Relaxed structures from a DFT study of these cases:
- a single Cu adatom on TiN(111), with a full layer of O in the places of the next N
- a 2-atom Cu cluster on TiN(111), with a full layer of O in the places of the next N
- a 3-atom Cu cluster on TiN(111), with a full layer of O in the places of the next N
- a 4-atom Cu cluster on TiN(111), with a full layer of O in the places of the next N
- a 5-atom Cu cluster on TiN(111), with a full layer of O in the places of the next N
- a 6-atom Cu cluster on TiN(111), with a full layer of O in the places of the next N

They can include metastable forms and reference structures, such as a clean host or a free molecule. Learned potentials proposed many of the starting structures, and made any amorphous part.

A slab (Cu6N36O24Ti48), relaxed in PBEsol with the first 48 atoms held:
114
Lattice="10.3475 0 0 -5.1737 8.9612 0 0 0 27.7" pbc="T T F"
O 1.725 0 2
O 6.898 0 2
O -0.862 1.494 2
O 4.311 1.494 2
O 1.725 2.987 2
O 6.898 2.987 2
O -0.862 4.481 2
O 4.311 4.481 2
O -3.449 5.974 2
O 1.725 5.974 2
O -0.862 7.468 2
O 4.311 7.468 2
Ti 3.449 0 2.95
Ti 8.623 0 2.95
Ti 0.862 1.494 2.95
Ti 6.036 1.494 2.95
Ti -1.725 2.987 2.95
Ti 3.449 2.987 2.95
Ti 0.862 4.481 2.95
Ti 6.036 4.481 2.95
Ti -1.725 5.974 2.95
Ti 3.449 5.974 2.95
Ti -4.312 7.468 2.95
Ti 0.862 7.468 2.95
N 0 0 4.17
N 5.174 0 4.17
N 2.587 1.494 4.17
N 7.761 1.494 4.17
N 0 2.987 4.17
N 5.174 2.987 4.17
N -2.587 4.481 4.17
N 2.587 4.481 4.17
N 0 5.974 4.17
N 5.174 5.974 4.17
N -2.587 7.468 4.17
N 2.587 7.468 4.17
Ti 1.725 0 5.389
Ti 6.898 0 5.389
Ti -0.862 1.494 5.389
Ti 4.311 1.494 5.389
Ti 1.725 2.987 5.389
Ti 6.898 2.987 5.389
Ti -0.862 4.481 5.389
Ti 4.311 4.481 5.389
Ti -3.449 5.974 5.389
Ti 1.725 5.974 5.389
Ti -0.862 7.468 5.389
Ti 4.311 7.468 5.389
N 3.447 0.008 6.596
N 0.862 1.493 6.596
N 6.034 1.501 6.597
N -1.717 2.989 6.596
N 3.447 2.99 6.601
N 0.866 4.48 6.601
N 6.037 4.479 6.597
N -1.718 5.976 6.597
N 3.444 5.966 6.6
N 0.86 7.468 6.597
N 6.035 7.463 6.592
N 3.446 8.958 6.592
Ti 5.174 0.004 7.794
Ti 2.582 1.504 7.817
Ti 7.763 1.499 7.792
Ti 0.012 2.988 7.817
Ti 5.166 2.994 7.818
Ti -2.583 4.483 7.795
Ti 2.583 4.474 7.837
Ti 0.009 5.971 7.818
Ti 5.166 5.969 7.799
Ti -2.583 7.472 7.792
Ti 2.586 7.459 7.799
Ti 5.17 8.955 7.8
N 1.735 0.003 9.011
N 6.887 0.004 9.017
N -0.865 1.504 9.011
N 4.314 1.497 9.037
N 6.894 2.983 9.024
N -0.861 4.485 9.037
N 4.313 4.477 9.043
N -3.44 5.967 9.017
N 1.72 5.973 9.043
N -0.863 7.462 9.024
N 4.308 7.461 9.01
N 1.728 2.993 9.053
Ti 8.622 0.023 10.188
Ti 0.861 1.491 10.179
Ti 8.603 2.997 10.226
Ti 6.042 4.463 10.241
Ti 3.453 5.981 10.184
Ti -4.292 7.478 10.188
Ti 0.844 7.464 10.241
Ti -1.706 8.949 10.226
Ti 6.03 1.497 10.276
Ti 3.449 2.98 10.255
Ti 0.857 4.477 10.255
Ti -1.719 5.971 10.276
O 5.177 0.006 11.2
O 7.766 1.487 11.206
O 5.187 2.988 11.214
O -2.584 4.487 11.2
O -0.006 5.986 11.214
O -2.595 7.469 11.206
O 5.147 8.916 11.155
O 2.605 1.449 11.301
O -0.048 2.981 11.301
O 2.583 4.474 11.334
O 5.253 5.978 11.26
O 2.551 7.538 11.26
Cu 1.762 0.771 12.899
Cu -0.211 1.913 12.9
Cu 3.114 5.395 12.911
Cu 5.136 6.614 13.094
Cu 3.158 7.755 13.094
Cu 5.081 8.802 14.059

A slab (Cu6N36O24Ti48), relaxed in RPBE with the first 48 atoms held:
114
Lattice="10.3475 0 0 -5.1737 8.9612 0 0 0 27.7" pbc="T T F"
O 1.725 0 2
O 6.898 0 2
O -0.862 1.494 2
O 4.311 1.494 2
O 1.725 2.987 2
O 6.898 2.987 2
O -0.862 4.481 2
O 4.311 4.481 2
O -3.449 5.974 2
O 1.725 5.974 2
O -0.862 7.468 2
O 4.311 7.468 2
Ti 3.449 0 2.95
Ti 8.623 0 2.95
Ti 0.862 1.494 2.95
Ti 6.036 1.494 2.95
Ti -1.725 2.987 2.95
Ti 3.449 2.987 2.95
Ti 0.862 4.481 2.95
Ti 6.036 4.481 2.95
Ti -1.725 5.974 2.95
Ti 3.449 5.974 2.95
Ti -4.312 7.468 2.95
Ti 0.862 7.468 2.95
N 0 0 4.17
N 5.174 0 4.17
N 2.587 1.494 4.17
N 7.761 1.494 4.17
N 0 2.987 4.17
N 5.174 2.987 4.17
N -2.587 4.481 4.17
N 2.587 4.481 4.17
N 0 5.974 4.17
N 5.174 5.974 4.17
N -2.587 7.468 4.17
N 2.587 7.468 4.17
Ti 1.725 0 5.389
Ti 6.898 0 5.389
Ti -0.862 1.494 5.389
Ti 4.311 1.494 5.389
Ti 1.725 2.987 5.389
Ti 6.898 2.987 5.389
Ti -0.862 4.481 5.389
Ti 4.311 4.481 5.389
Ti -3.449 5.974 5.389
Ti 1.725 5.974 5.389
Ti -0.862 7.468 5.389
Ti 4.311 7.468 5.389
N 8.621 0 6.641
N 0.861 1.489 6.642
N 6.032 1.501 6.64
N -1.721 2.99 6.642
N 3.446 2.988 6.643
N 0.867 4.479 6.644
N 6.037 4.484 6.643
N -1.72 5.973 6.642
N 3.449 5.975 6.642
N 0.863 7.47 6.641
N 6.036 7.463 6.644
N -1.729 8.959 6.643
Ti 5.173 0.007 7.872
Ti 2.586 1.497 7.882
Ti 7.755 1.497 7.871
Ti 0.009 2.983 7.885
Ti 5.165 3.002 7.881
Ti 2.597 4.487 7.891
Ti 7.758 4.483 7.882
Ti 0.009 5.971 7.877
Ti 5.163 5.969 7.891
Ti -2.588 7.457 7.885
Ti 2.589 7.463 7.886
Ti 5.171 8.951 7.876
N 1.726 0.006 9.138
N -0.859 1.5 9.134
N 4.31 1.487 9.13
N 1.718 2.985 9.138
N 6.905 2.986 9.13
N -0.868 4.483 9.138
N 4.314 4.477 9.138
N -3.443 5.979 9.138
N 1.722 5.973 9.136
N -0.87 7.468 9.134
N 4.315 7.469 9.136
N 1.726 8.959 9.123
Ti 8.636 0.024 10.348
Ti 3.433 2.978 10.325
Ti 6.052 4.492 10.325
Ti 3.454 5.966 10.32
Ti 0.837 7.469 10.348
Ti 3.448 0.004 10.412
Ti 0.863 1.49 10.414
Ti 6.049 1.473 10.352
Ti -1.725 2.993 10.414
Ti 0.854 4.485 10.37
Ti -1.72 5.974 10.413
Ti -4.309 7.478 10.371
O 5.172 0.005 11.363
O 10.343 0 11.371
O 2.585 1.487 11.374
O 7.758 1.498 11.363
O -0.003 2.982 11.372
O 5.189 2.962 11.416
O -2.58 4.479 11.374
O 0.002 5.978 11.372
O -2.581 7.467 11.372
O 2.57 7.498 11.413
O 2.568 4.468 11.49
O 5.195 5.985 11.49
Cu 5.019 3.254 13.299
Cu 2.752 7.183 13.291
Cu 2.86 4.628 13.476
Cu 4.91 5.811 13.475
Cu 4.495 4.162 15.361
Cu 3.278 6.272 15.351

A slab (Cu6N36O24Ti48), relaxed in PBEsol with the first 48 atoms held:
114
Lattice="10.3475 0 0 -5.1737 8.9612 0 0 0 27.7" pbc="T T F"
O 1.725 0 2
O 6.898 0 2
O -0.862 1.494 2
O 4.311 1.494 2
O 1.725 2.987 2
O 6.898 2.987 2
O -0.862 4.481 2
O 4.311 4.481 2
O -3.449 5.974 2
O 1.725 5.974 2
O -0.862 7.468 2
O 4.311 7.468 2
Ti 3.449 0 2.95
Ti 8.623 0 2.95
Ti 0.862 1.494 2.95
Ti 6.036 1.494 2.95
Ti -1.725 2.987 2.95
Ti 3.449 2.987 2.95
Ti 0.862 4.481 2.95
Ti 6.036 4.481 2.95
Ti -1.725 5.974 2.95
Ti 3.449 5.974 2.95
Ti -4.312 7.468 2.95
Ti 0.862 7.468 2.95
N 0 0 4.17
N 5.174 0 4.17
N 2.587 1.494 4.17
N 7.761 1.494 4.17
N 0 2.987 4.17
N 5.174 2.987 4.17
N -2.587 4.481 4.17
N 2.587 4.481 4.17
N 0 5.974 4.17
N 5.174 5.974 4.17
N -2.587 7.468 4.17
N 2.587 7.468 4.17
Ti 1.725 0 5.389
Ti 6.898 0 5.389
Ti -0.862 1.494 5.389
Ti 4.311 1.494 5.389
Ti 1.725 2.987 5.389
Ti 6.898 2.987 5.389
Ti -0.862 4.481 5.389
Ti 4.311 4.481 5.389
Ti -3.449 5.974 5.389
Ti 1.725 5.974 5.389
Ti -0.862 7.468 5.389
Ti 4.311 7.468 5.389
N 8.621 0.001 6.596
N 0.861 1.489 6.596
N 6.032 1.501 6.594
N -1.72 2.991 6.596
N 3.446 2.988 6.597
N 0.867 4.479 6.598
N 6.037 4.484 6.597
N -1.72 5.973 6.596
N 3.449 5.975 6.596
N 0.863 7.47 6.595
N 6.036 7.463 6.598
N -1.729 8.96 6.596
Ti 5.173 0.008 7.795
Ti 2.585 1.497 7.806
Ti 7.755 1.499 7.794
Ti 0.01 2.983 7.809
Ti 5.165 3.003 7.806
Ti -2.588 4.484 7.806
Ti 2.597 4.487 7.817
Ti 0.009 5.972 7.801
Ti 5.164 5.97 7.816
Ti -2.587 7.458 7.809
Ti 2.589 7.465 7.811
Ti 5.172 8.952 7.8
N 1.726 0.007 9.031
N -0.858 1.501 9.026
N 4.31 1.487 9.022
N 1.717 2.985 9.03
N 6.906 2.986 9.022
N -0.869 4.484 9.031
N 4.315 4.477 9.031
N -3.443 5.98 9.03
N 1.721 5.973 9.028
N -0.871 7.468 9.026
N 4.316 7.47 9.028
N 1.727 8.958 9.014
Ti 8.64 0.029 10.211
Ti 6.054 1.467 10.214
Ti 3.431 2.977 10.186
Ti 0.851 4.486 10.232
Ti 6.056 4.494 10.187
Ti 3.455 5.966 10.179
Ti -4.307 7.483 10.234
Ti 0.832 7.469 10.212
Ti 3.448 0.005 10.276
Ti 0.865 1.492 10.278
Ti -1.725 2.994 10.279
Ti -1.72 5.975 10.277
O 5.171 0.005 11.194
O 10.343 0.001 11.204
O 2.585 1.487 11.207
O 7.759 1.499 11.193
O -0.004 2.981 11.202
O 5.192 2.955 11.231
O -2.581 4.479 11.206
O 0.002 5.979 11.204
O -2.581 7.468 11.202
O 2.566 7.506 11.229
O 2.562 4.465 11.319
O 5.2 5.988 11.319
Cu 4.981 3.319 13.028
Cu 2.789 7.121 13.02
Cu 2.883 4.643 13.212
Cu 4.886 5.798 13.212
Cu 4.471 4.204 15.033
Cu 3.3 6.236 15.024
